Relaxed crystal structures

CsPb7 (R-3m), relaxed in r2SCAN:
{"group": "R-3m", "cell": {"a": 7.038, "c": 41.798}, "sites": [["Cs", "6c", 0, 0, 0.1442], ["Pb", "6c", 0, 0, 0.3688], ["Pb", "18h", 0.4972, 0.5028, 0.3726], ["Pb", "18h", 0.4926, 0.5074, 0.0999]]}

CsZnGa6 (R-3m), relaxed in r2SCAN:
{"group": "R-3m", "cell": {"a": 6.538, "c": 30.051}, "sites": [["Cs", "6c", 0, 0, 0.1928], ["Zn", "6c", 0, 0, 0.4588], ["Ga", "18h", 0.1339, 0.8661, 0.6863], ["Ga", "18h", 0.1467, 0.8533, 0.0757]]}

CsPt3Pb4 (R-3m), relaxed in r2SCAN:
{"group": "R-3m", "cell": {"a": 7.485, "c": 32.022}, "sites": [["Cs", "6c", 0, 0, 0.1621], ["Pb", "6c", 0, 0, 0.0474], ["Pt", "18h", 0.2119, 0.7881, 0.0007], ["Pb", "18h", 0.5003, 0.4997, 0.0661]]}

CsPt3Pb3Bi (R-3m), relaxed in r2SCAN:
{"group": "R-3m", "cell": {"a": 7.464, "c": 32.067}, "sites": [["Cs", "6c", 0, 0, 0.1616], ["Bi", "6c", 0, 0, 0.0455], ["Pt", "18h", 0.212, 0.788, 0.0007], ["Pb", "18h", 0.5001, 0.4999, 0.0673]]}

CsTl7 (R-3m), relaxed in r2SCAN:
{"group": "R-3m", "cell": {"a": 7.041, "c": 39.282}, "sites": [["Cs", "6c", 0, 0, 0.1445], ["Tl", "6c", 0, 0, 0.3618], ["Tl", "18h", 0.5093, 0.4907, 0.3698], ["Tl", "18h", 0.4937, 0.5063, 0.0988]]}

CsTl4Pb3 (R-3m), relaxed in r2SCAN:
{"group": "R-3m", "cell": {"a": 7.36, "c": 37.247}, "sites": [["Cs", "6c", 0, 0, 0.1452], ["Tl", "6c", 0, 0, 0.3591], ["Tl", "18h", 0.5118, 0.4882, 0.3724], ["Pb", "18h", 0.4765, 0.5235, 0.0994]]}

KPt3Pb4 (R-3m), relaxed in r2SCAN:
{"group": "R-3m", "cell": {"a": 7.476, "c": 30.158}, "sites": [["K", "6c", 0, 0, 0.164], ["Pb", "6c", 0, 0, 0.0503], ["Pt", "18h", 0.2119, 0.7881, 0.0013], ["Pb", "18h", 0.5016, 0.4984, 0.0703]]}

CsPt3TlPb3 (R-3m), relaxed in r2SCAN:
{"group": "R-3m", "cell": {"a": 7.531, "c": 31.784}, "sites": [["Cs", "6c", 0, 0, 0.1618], ["Tl", "6c", 0, 0, 0.0493], ["Pt", "18h", 0.2113, 0.7887, 0.0025], ["Pb", "18h", 0.5046, 0.4954, 0.0656]]}
